Relaxed crystal structures

Zn2SnGeN4 (Pmn21), relaxed in HSE06:
{"group": "Pmn2_1", "cell": {"a": 6.484, "b": 5.714, "c": 5.328}, "sites": [["Zn", "4b", 0.2491, 0.1659, 0], ["Sn", "2a", 0, 0.3419, 0.5005], ["Ge", "2a", 0, 0.6711, 0.0019], ["N", "2a", 0, 0.362, 0.8872], ["N", "2a", 0, 0.6721, 0.3506], ["N", "4b", 0.2345, 0.8266, 0.8855]]}
